Relaxed structures: Fd-3m HfMo2(110) on Fm-3m Cu(110)

2 cells of HfMo2(110) on 9 of Cu(110), with [001] along [1-10]; the film is strained by +0.5% and +0.5% in the plane and −0.6% along its normal. The learned potential PET-MAD placed the film on the substrate, for up to three pairs of terminations. DFT then relaxed up to 6 Å on each side of the interface, with the rest of the substrate held and the rest of the film rigid, and the same atoms of each slab alone.

The interface (90 Cu, 20 Hf and 40 Mo atoms), relaxed in r2SCAN+rVV10:
150
Lattice="7.5718 0 0 0 10.7081 0 0 0 38.4" pbc="T T F"
Cu 1.266 1.783 7.197
Cu 3.789 1.783 7.197
Cu 6.313 1.783 7.197
Cu 1.266 5.352 7.197
Cu 3.789 5.352 7.197
Cu 6.313 5.352 7.197
Cu 1.266 8.921 7.197
Cu 3.789 8.921 7.197
Cu 6.313 8.921 7.197
Cu 0.004 3.568 8.332
Cu 2.528 3.568 8.332
Cu 5.052 3.568 8.332
Cu 0.004 7.137 8.332
Cu 2.528 7.137 8.332
Cu 5.052 7.137 8.332
Cu 0.004 10.706 8.332
Cu 2.528 10.706 8.332
Cu 5.052 10.706 8.332
Cu 1.267 1.785 9.629
Cu 3.791 1.785 9.629
Cu 6.315 1.785 9.629
Cu 1.267 5.354 9.629
Cu 3.791 5.354 9.629
Cu 6.315 5.354 9.629
Cu 1.267 8.924 9.629
Cu 3.791 8.924 9.629
Cu 6.315 8.924 9.629
Cu 0.001 0 10.864
Cu 2.525 0 10.864
Cu 5.049 0 10.864
Cu 0.001 3.569 10.864
Cu 2.525 3.569 10.864
Cu 5.049 3.569 10.864
Cu 0.001 7.139 10.864
Cu 2.525 7.139 10.864
Cu 5.049 7.139 10.864
Cu 1.262 1.785 12.103
Cu 3.786 1.785 12.103
Cu 6.31 1.785 12.103
Cu 1.262 5.354 12.103
Cu 3.786 5.354 12.103
Cu 6.31 5.354 12.103
Cu 1.262 8.924 12.103
Cu 3.786 8.924 12.103
Cu 6.31 8.924 12.103
Cu 0 0.025 13.381
Cu 2.513 0.016 13.372
Cu 5.045 0.02 13.357
Cu 5.043 3.546 13.38
Cu 2.53 3.555 13.372
Cu 7.571 3.55 13.358
Cu 0 7.135 13.364
Cu 2.522 7.139 13.352
Cu 5.044 7.144 13.364
Cu 1.27 5.328 14.599
Cu 3.794 5.349 14.604
Cu 6.292 5.333 14.581
Cu 1.247 8.931 14.603
Cu 6.32 8.946 14.583
Cu 3.77 8.952 14.598
Cu 1.266 1.799 14.655
Cu 3.772 1.772 14.653
Cu 6.306 1.786 14.671
Cu 2.518 7.141 15.825
Cu 2.511 0.006 15.909
Cu 0.038 0.058 15.932
Cu 4.997 3.512 15.928
Cu 2.525 3.567 15.91
Cu 7.558 3.577 15.86
Cu 7.564 7.066 15.858
Cu 5.041 7.214 15.857
Cu 5.051 10.704 15.857
Cu 3.775 5.448 17.05
Cu 6.11 5.379 16.988
Cu 1.257 8.832 17.048
Cu 6.491 8.898 16.993
Cu 1.284 5.404 17.098
Cu 3.75 8.881 17.095
Cu 3.756 1.704 17.235
Cu 1.28 1.869 17.236
Cu 6.305 1.79 17.257
Cu 5.231 10.411 18.25
Cu 7.373 3.883 18.255
Cu 2.661 3.877 18.447
Cu 2.517 7.144 18.436
Cu 2.368 10.403 18.447
Cu 7.566 0.196 18.608
Cu 5.036 3.382 18.607
Cu 7.312 6.303 18.738
Cu 5.281 7.996 18.75
Mo 4.443 5.752 19.58
Mo 0.586 8.536 19.577
Mo 3.991 1.024 19.781
Mo 1.034 2.549 19.779
Mo 6.298 1.788 20.658
Mo 6.383 4.42 20.79
Hf 1.596 5.779 20.798
Hf 3.427 8.506 20.802
Mo 6.213 9.865 20.79
Mo 6.298 7.142 20.935
Hf 1.498 0.312 21.056
Hf 3.527 3.264 21.055
Mo 4.405 0.441 22.159
Mo 0.619 3.135 22.157
Mo 4.408 5.839 22.174
Mo 0.615 8.444 22.171
Hf 7.204 0.438 23.506
Hf 5.391 3.138 23.506
Mo 2.517 4.481 23.537
Hf 7.243 5.804 23.494
Mo 2.512 7.143 23.494
Hf 5.351 8.48 23.494
Mo 2.506 9.803 23.537
Mo 2.511 1.788 23.569
Mo 4.405 0.45 24.834
Mo 0.619 3.126 24.833
Mo 4.405 5.804 24.834
Mo 0.619 8.48 24.833
Hf 1.566 0.45 26.158
Mo 6.297 1.788 26.158
Hf 3.458 3.127 26.158
Mo 6.298 4.465 26.157
Hf 1.566 5.804 26.158
Mo 6.297 7.142 26.158
Hf 3.458 8.481 26.158
Mo 6.298 9.819 26.157
Mo 4.385 0.448 27.454
Mo 0.642 3.126 27.45
Mo 4.385 5.802 27.454
Mo 0.642 8.48 27.45
Hf 7.212 0.452 28.772
Mo 2.515 1.787 28.827
Hf 5.391 3.129 28.773
Mo 2.513 4.465 28.827
Hf 7.212 5.806 28.772
Mo 2.515 7.141 28.827
Hf 5.391 8.483 28.773
Mo 2.513 9.819 28.827
Mo 4.424 0.454 30.194
Mo 0.617 3.126 30.182
Mo 4.424 5.808 30.194
Mo 0.617 8.48 30.182
Hf 1.498 0.452 31.27
Mo 6.296 1.793 31.307
Hf 3.529 3.132 31.274
Mo 6.302 4.465 31.3
Hf 1.498 5.806 31.27
Mo 6.296 7.147 31.307
Hf 3.529 8.486 31.274
Mo 6.302 9.819 31.3

The strained slab of Fd-3m HfMo2(110) alone (20 Hf and 40 Mo atoms), relaxed in r2SCAN+rVV10:
60
Lattice="7.5718 0 0 0 10.7081 0 0 0 25.6" pbc="T T F"
Mo 4.334 0.45 7.029
Mo 0.673 3.125 7.029
Mo 4.334 5.805 7.029
Mo 0.673 8.479 7.029
Mo 6.289 1.79 8.059
Mo 6.288 4.468 8.061
Mo 6.29 7.144 8.059
Mo 6.289 9.822 8.061
Hf 1.566 0.452 8.214
Hf 3.441 3.129 8.214
Hf 1.566 5.806 8.213
Hf 3.441 8.483 8.214
Mo 4.385 0.452 9.442
Mo 0.622 3.13 9.442
Mo 4.385 5.807 9.442
Mo 0.621 8.483 9.442
Hf 7.221 0.453 10.755
Mo 2.503 1.791 10.805
Hf 5.357 3.13 10.755
Mo 2.503 4.468 10.805
Hf 7.221 5.807 10.755
Mo 2.503 7.145 10.805
Hf 5.357 8.484 10.755
Mo 2.503 9.822 10.805
Mo 4.396 0.453 12.096
Mo 0.61 3.129 12.094
Mo 4.396 5.807 12.096
Mo 0.61 8.483 12.094
Hf 1.557 0.453 13.42
Mo 6.288 1.791 13.419
Hf 3.449 3.13 13.419
Mo 6.289 4.468 13.419
Hf 1.557 5.807 13.42
Mo 6.288 7.145 13.419
Hf 3.449 8.484 13.419
Mo 6.289 9.822 13.419
Mo 4.376 0.451 14.716
Mo 0.633 3.129 14.712
Mo 4.376 5.805 14.716
Mo 0.633 8.483 14.712
Hf 7.204 0.455 16.034
Hf 5.382 3.132 16.035
Hf 7.204 5.809 16.034
Hf 5.382 8.486 16.035
Mo 2.507 1.79 16.089
Mo 2.505 4.468 16.088
Mo 2.507 7.144 16.089
Mo 2.505 9.822 16.088
Mo 0.608 3.129 17.443
Mo 0.608 8.483 17.443
Mo 4.416 0.457 17.455
Mo 4.416 5.811 17.455
Hf 1.489 0.455 18.532
Hf 3.521 3.135 18.535
Hf 1.489 5.809 18.532
Hf 3.521 8.489 18.535
Mo 6.287 1.796 18.568
Mo 6.293 4.468 18.561
Mo 6.287 7.15 18.568
Mo 6.293 9.822 18.561

The interface (90 Cu, 20 Hf and 40 Mo atoms), relaxed in r2SCAN+rVV10:
150
Lattice="7.5718 0 0 0 10.7081 0 0 0 38.4" pbc="T T F"
Cu 1.266 1.783 6.752
Cu 3.789 1.783 6.752
Cu 6.313 1.783 6.752
Cu 1.266 5.352 6.752
Cu 3.789 5.352 6.752
Cu 6.313 5.352 6.752
Cu 1.266 8.921 6.752
Cu 3.789 8.921 6.752
Cu 6.313 8.921 6.752
Cu 0.004 3.568 7.887
Cu 2.528 3.568 7.887
Cu 5.052 3.568 7.887
Cu 0.004 7.137 7.887
Cu 2.528 7.137 7.887
Cu 5.052 7.137 7.887
Cu 0.004 10.706 7.887
Cu 2.528 10.706 7.887
Cu 5.052 10.706 7.887
Cu 1.267 1.785 9.185
Cu 3.791 1.785 9.185
Cu 6.315 1.785 9.185
Cu 1.267 5.354 9.185
Cu 3.791 5.354 9.185
Cu 6.315 5.354 9.185
Cu 1.267 8.924 9.185
Cu 3.791 8.924 9.185
Cu 6.315 8.924 9.185
Cu 0.001 0 10.42
Cu 2.525 0 10.42
Cu 5.049 0 10.42
Cu 0.001 3.569 10.42
Cu 2.525 3.569 10.42
Cu 5.049 3.569 10.42
Cu 0.001 7.139 10.42
Cu 2.525 7.139 10.42
Cu 5.049 7.139 10.42
Cu 1.262 1.785 11.658
Cu 3.786 1.785 11.658
Cu 6.31 1.785 11.658
Cu 1.262 5.354 11.658
Cu 3.786 5.354 11.658
Cu 6.31 5.354 11.658
Cu 1.262 8.924 11.658
Cu 3.786 8.924 11.658
Cu 6.31 8.924 11.658
Cu 0.006 3.6 12.901
Cu 5.037 3.597 12.935
Cu 0.008 7.136 12.914
Cu 5.041 7.135 12.924
Cu 0.01 10.682 12.911
Cu 2.524 10.672 12.946
Cu 5.036 10.688 12.902
Cu 2.525 3.612 12.952
Cu 2.538 7.131 12.958
Cu 1.267 1.8 14.127
Cu 6.311 1.798 14.083
Cu 6.315 8.897 14.142
Cu 3.766 1.806 14.154
Cu 1.284 5.418 14.23
Cu 6.304 5.373 14.155
Cu 1.284 8.844 14.245
Cu 3.793 5.398 14.258
Cu 3.779 8.859 14.259
Cu 5.032 10.703 15.349
Cu 0.022 3.644 15.368
Cu 2.52 10.632 15.442
Cu 0.04 10.655 15.374
Cu 5.001 3.592 15.48
Cu 2.521 3.716 15.505
Cu 0.008 7.12 15.452
Cu 5.044 7.13 15.477
Cu 2.549 7.074 15.707
Cu 6.431 1.794 16.426
Cu 1.313 1.826 16.506
Cu 3.633 1.837 16.561
Cu 6.236 5.315 16.612
Cu 6.317 8.953 16.593
Cu 1.255 5.334 16.905
Cu 1.252 8.921 16.883
Cu 3.817 8.902 16.884
Cu 3.634 4.963 17.61
Cu 5.061 0.389 17.725
Cu 0.093 3.408 17.848
Cu 0.168 0.308 17.886
Cu 7.525 7.098 17.911
Cu 5.1 2.846 18.024
Cu 5.047 7.151 18.003
Cu 2.652 10.67 17.961
Cu 2.333 7.187 18.459
Cu 1.948 2.114 18.866
Mo 6.035 4.917 19.066
Mo 6.158 9.455 19.055
Mo 3.968 8.71 19.992
Mo 4.03 0.708 20.13
Hf 6.855 1.945 20.108
Hf 1.262 4.727 20.057
Mo 3.98 3.358 20.196
Mo 4.038 6.054 20.167
Hf 1.234 9.974 20.184
Hf 6.904 7.282 20.44
Mo 2.175 1.999 21.432
Mo 2.229 7.348 21.392
Mo 5.989 4.62 21.521
Mo 5.944 10.046 21.461
Mo 0.286 0.651 22.762
Hf 4.985 1.98 22.773
Mo 0.302 3.31 22.765
Hf 3.118 4.666 22.773
Mo 0.315 5.989 22.825
Hf 4.971 7.344 22.826
Mo 0.287 8.693 22.829
Hf 3.122 10.019 22.763
Mo 2.157 1.978 24.125
Mo 5.955 4.652 24.139
Mo 2.171 7.341 24.115
Mo 5.947 10.025 24.123
Mo 4.054 0.644 25.438
Hf 6.894 1.983 25.439
Mo 4.053 3.322 25.438
Hf 1.214 4.66 25.438
Mo 4.054 5.998 25.438
Hf 6.894 7.337 25.439
Mo 4.053 8.676 25.438
Hf 1.214 10.014 25.438
Mo 2.151 1.981 26.744
Mo 5.968 4.659 26.742
Mo 2.151 7.335 26.744
Mo 5.968 10.013 26.742
Mo 0.29 0.66 28.081
Hf 4.97 1.984 28.053
Mo 0.294 3.303 28.08
Hf 3.109 4.663 28.096
Mo 0.29 6.014 28.081
Hf 4.97 7.339 28.053
Mo 0.294 8.657 28.08
Hf 3.109 10.018 28.096
Mo 5.931 4.663 29.323
Mo 5.931 10.017 29.323
Mo 2.151 1.985 29.527
Mo 2.151 7.339 29.527
Hf 6.757 1.987 30.623
Hf 1.131 4.665 30.635
Hf 6.757 7.341 30.623
Hf 1.131 10.02 30.635
Mo 3.96 0.694 30.69
Mo 3.96 3.287 30.688
Mo 3.96 6.048 30.69
Mo 3.96 8.641 30.688
Mo 5.835 4.664 31.711
Mo 5.835 10.018 31.711

The strained slab of Fd-3m HfMo2(110) alone (20 Hf and 40 Mo atoms), relaxed in r2SCAN+rVV10:
60
Lattice="7.5718 0 0 0 10.7081 0 0 0 25.6" pbc="T T F"
Mo 5.959 4.673 6.46
Mo 5.959 10.027 6.46
Mo 4.078 0.686 7.513
Mo 4.078 3.307 7.513
Mo 4.078 6.04 7.513
Mo 4.078 8.661 7.513
Hf 6.864 1.996 7.644
Hf 1.21 4.674 7.639
Hf 6.864 7.35 7.644
Hf 1.21 10.028 7.639
Mo 2.284 1.996 8.743
Mo 2.284 7.35 8.743
Mo 5.991 4.673 8.906
Mo 5.991 10.027 8.906
Hf 3.154 4.673 10.129
Hf 3.154 10.027 10.129
Mo 0.326 0.665 10.172
Hf 5.011 1.996 10.157
Mo 0.325 3.327 10.172
Mo 0.326 6.019 10.172
Hf 5.011 7.35 10.157
Mo 0.325 8.681 10.172
Mo 2.201 1.996 11.469
Mo 5.964 4.673 11.513
Mo 2.201 7.35 11.469
Mo 5.964 10.027 11.513
Mo 4.09 0.656 12.802
Hf 6.929 1.996 12.803
Mo 4.089 3.334 12.803
Hf 1.249 4.673 12.803
Mo 4.09 6.01 12.802
Hf 6.929 7.35 12.803
Mo 4.089 8.688 12.803
Hf 1.249 10.027 12.803
Mo 2.186 1.994 14.109
Mo 6.004 4.672 14.107
Mo 2.186 7.348 14.109
Mo 6.004 10.026 14.107
Mo 0.325 0.672 15.446
Hf 5.006 1.997 15.418
Mo 0.329 3.316 15.445
Mo 0.325 6.026 15.446
Hf 5.006 7.351 15.418
Mo 0.329 8.67 15.445
Hf 3.145 4.676 15.461
Hf 3.145 10.03 15.461
Mo 5.967 4.675 16.688
Mo 5.967 10.029 16.688
Mo 2.186 1.998 16.892
Mo 2.186 7.352 16.892
Hf 6.793 1.999 17.988
Hf 1.167 4.678 18
Hf 6.793 7.354 17.988
Hf 1.167 10.032 18
Mo 3.995 0.706 18.055
Mo 3.996 3.299 18.052
Mo 3.995 6.06 18.055
Mo 3.996 8.653 18.052
Mo 5.871 4.676 19.076
Mo 5.871 10.03 19.076

The interface (90 Cu, 20 Hf and 40 Mo atoms), relaxed in r2SCAN+rVV10:
150
Lattice="7.5718 0 0 0 10.7081 0 0 0 38.4" pbc="T T F"
Cu 1.266 1.783 6.9
Cu 3.789 1.783 6.9
Cu 6.313 1.783 6.9
Cu 1.266 5.352 6.9
Cu 3.789 5.352 6.9
Cu 6.313 5.352 6.9
Cu 1.266 8.921 6.9
Cu 3.789 8.921 6.9
Cu 6.313 8.921 6.9
Cu 0.004 3.568 8.035
Cu 2.528 3.568 8.035
Cu 5.052 3.568 8.035
Cu 0.004 7.137 8.035
Cu 2.528 7.137 8.035
Cu 5.052 7.137 8.035
Cu 0.004 10.706 8.035
Cu 2.528 10.706 8.035
Cu 5.052 10.706 8.035
Cu 1.267 1.785 9.332
Cu 3.791 1.785 9.332
Cu 6.315 1.785 9.332
Cu 1.267 5.354 9.332
Cu 3.791 5.354 9.332
Cu 6.315 5.354 9.332
Cu 1.267 8.924 9.332
Cu 3.791 8.924 9.332
Cu 6.315 8.924 9.332
Cu 0.001 0 10.567
Cu 2.525 0 10.567
Cu 5.049 0 10.567
Cu 0.001 3.569 10.567
Cu 2.525 3.569 10.567
Cu 5.049 3.569 10.567
Cu 0.001 7.139 10.567
Cu 2.525 7.139 10.567
Cu 5.049 7.139 10.567
Cu 1.262 1.785 11.805
Cu 3.786 1.785 11.805
Cu 6.31 1.785 11.805
Cu 1.262 5.354 11.805
Cu 3.786 5.354 11.805
Cu 6.31 5.354 11.805
Cu 1.262 8.924 11.805
Cu 3.786 8.924 11.805
Cu 6.31 8.924 11.805
Cu 5.044 3.578 13.046
Cu 5.044 7.13 13.046
Cu 0.006 0 13.07
Cu 2.524 0.001 13.056
Cu 5.04 0.001 13.054
Cu 0.008 3.579 13.066
Cu 2.515 3.586 13.102
Cu 0.008 7.13 13.066
Cu 2.515 7.123 13.102
Cu 1.262 1.803 14.343
Cu 3.776 1.812 14.328
Cu 6.311 1.795 14.309
Cu 6.317 5.355 14.319
Cu 1.262 8.907 14.343
Cu 3.776 8.898 14.327
Cu 6.311 8.915 14.309
Cu 1.274 5.355 14.42
Cu 3.758 5.355 14.351
Cu 2.52 0.001 15.52
Cu 5.043 0.002 15.512
Cu 5.043 3.598 15.504
Cu 5.044 7.112 15.505
Cu 7.565 0.001 15.577
Cu 0.009 3.584 15.565
Cu 0.009 7.126 15.566
Cu 2.493 3.579 15.726
Cu 2.494 7.132 15.725
Cu 3.801 1.725 16.832
Cu 6.257 1.766 16.794
Cu 6.257 8.945 16.793
Cu 3.802 8.986 16.83
Cu 1.236 1.748 16.859
Cu 3.712 5.356 16.876
Cu 6.452 5.355 16.869
Cu 1.236 8.962 16.859
Cu 1.403 5.358 17.551
Cu 5.029 3.679 17.87
Cu 5.029 7.032 17.871
Cu 2.395 0.001 17.98
Cu 5.072 0.001 18.029
Cu 7.512 3.384 17.985
Cu 7.51 7.328 17.985
Cu 7.4 0.003 18.136
Cu 2.726 3.128 18.44
Cu 2.729 7.591 18.443
Mo 1.08 1.442 19.902
Hf 3.813 5.359 19.871
Mo 1.081 9.277 19.903
Hf 5.781 2.538 20.003
Hf 5.779 8.184 20.001
Mo 0.964 4.116 20.082
Mo 0.965 6.605 20.082
Hf 3.747 0.008 20.161
Mo 6.764 0.007 21.103
Mo 2.879 2.715 21.203
Mo 2.88 8.007 21.204
Mo 6.621 5.361 21.255
Mo 4.783 4.012 22.519
Mo 4.783 6.71 22.519
Hf 1.924 0.007 22.572
Mo 4.813 1.338 22.56
Hf 0.073 2.663 22.563
Hf 1.951 5.361 22.582
Hf 0.072 8.059 22.562
Mo 4.813 9.385 22.56
Mo 6.703 0.007 23.867
Mo 2.908 2.687 23.893
Mo 6.675 5.362 23.899
Mo 2.908 8.035 23.893
Hf 3.849 0.008 25.209
Mo 1.009 1.346 25.208
Hf 5.741 2.685 25.208
Mo 1.01 4.023 25.207
Hf 3.849 5.362 25.209
Mo 1.009 6.7 25.208
Hf 5.741 8.039 25.208
Mo 1.01 9.377 25.207
Mo 6.689 0.007 26.532
Mo 2.902 2.685 26.534
Mo 6.689 5.362 26.532
Mo 2.902 8.039 26.534
Mo 4.797 1.345 27.831
Mo 4.796 4.022 27.833
Mo 4.797 6.699 27.831
Mo 4.796 9.377 27.833
Hf 1.956 0.012 27.855
Hf 0.067 2.688 27.853
Hf 1.956 5.366 27.855
Hf 0.067 8.042 27.853
Mo 6.664 0.009 29.163
Mo 2.929 2.686 29.163
Mo 6.664 5.363 29.163
Mo 2.929 8.04 29.163
Hf 3.861 0.013 30.433
Hf 5.736 2.691 30.432
Hf 3.861 5.367 30.433
Hf 5.736 8.045 30.432
Mo 1.011 1.344 30.512
Mo 1.011 4.019 30.51
Mo 1.011 6.698 30.512
Mo 1.011 9.373 30.51
Mo 6.665 0.006 31.599
Mo 2.936 2.679 31.599
Mo 6.665 5.36 31.599
Mo 2.936 8.033 31.599

The strained slab of Fd-3m HfMo2(110) alone (20 Hf and 40 Mo atoms), relaxed in r2SCAN+rVV10:
60
Lattice="7.5718 0 0 0 10.7081 0 0 0 25.6" pbc="T T F"
Mo 0.888 1.353 7.01
Mo 1.056 3.965 6.995
Mo 0.928 6.598 7.012
Mo 1.07 9.345 7.041
Hf 3.786 0.006 7.107
Hf 5.757 2.689 7.101
Hf 3.786 5.346 7.099
Hf 5.756 8.019 7.106
Mo 6.723 0.013 8.204
Mo 2.848 2.682 8.224
Mo 6.698 5.362 8.217
Mo 2.819 8.033 8.198
Hf 1.912 0.016 9.55
Hf 1.91 5.365 9.549
Mo 4.753 6.72 9.55
Hf 0.059 8.042 9.545
Mo 4.784 9.391 9.548
Mo 4.769 1.359 9.551
Hf 0.061 2.694 9.554
Mo 4.783 4.041 9.559
Mo 6.669 0.02 10.899
Mo 2.877 2.696 10.904
Mo 6.669 5.368 10.904
Mo 2.876 8.046 10.898
Hf 3.827 0.016 12.207
Mo 0.987 1.355 12.207
Hf 5.719 2.693 12.207
Mo 0.987 4.031 12.206
Hf 3.827 5.37 12.207
Mo 0.987 6.709 12.207
Hf 5.719 8.047 12.207
Mo 0.987 9.385 12.206
Mo 6.666 0.016 13.531
Mo 2.88 2.693 13.532
Mo 6.666 5.37 13.531
Mo 2.88 8.048 13.532
Mo 4.775 1.354 14.829
Mo 4.774 4.031 14.831
Mo 4.775 6.708 14.829
Mo 4.774 9.385 14.831
Hf 1.934 0.02 14.853
Hf 0.045 2.697 14.851
Hf 1.934 5.374 14.853
Hf 0.045 8.051 14.851
Mo 6.642 0.017 16.162
Mo 2.907 2.694 16.162
Mo 6.642 5.371 16.162
Mo 2.907 8.048 16.162
Hf 3.839 0.021 17.432
Hf 5.714 2.699 17.431
Hf 3.839 5.375 17.432
Hf 5.714 8.053 17.431
Mo 0.989 1.353 17.51
Mo 0.989 4.028 17.509
Mo 0.989 6.707 17.51
Mo 0.989 9.382 17.509
Mo 6.643 0.014 18.597
Mo 2.913 2.688 18.598
Mo 6.643 5.369 18.597
Mo 2.913 8.042 18.598
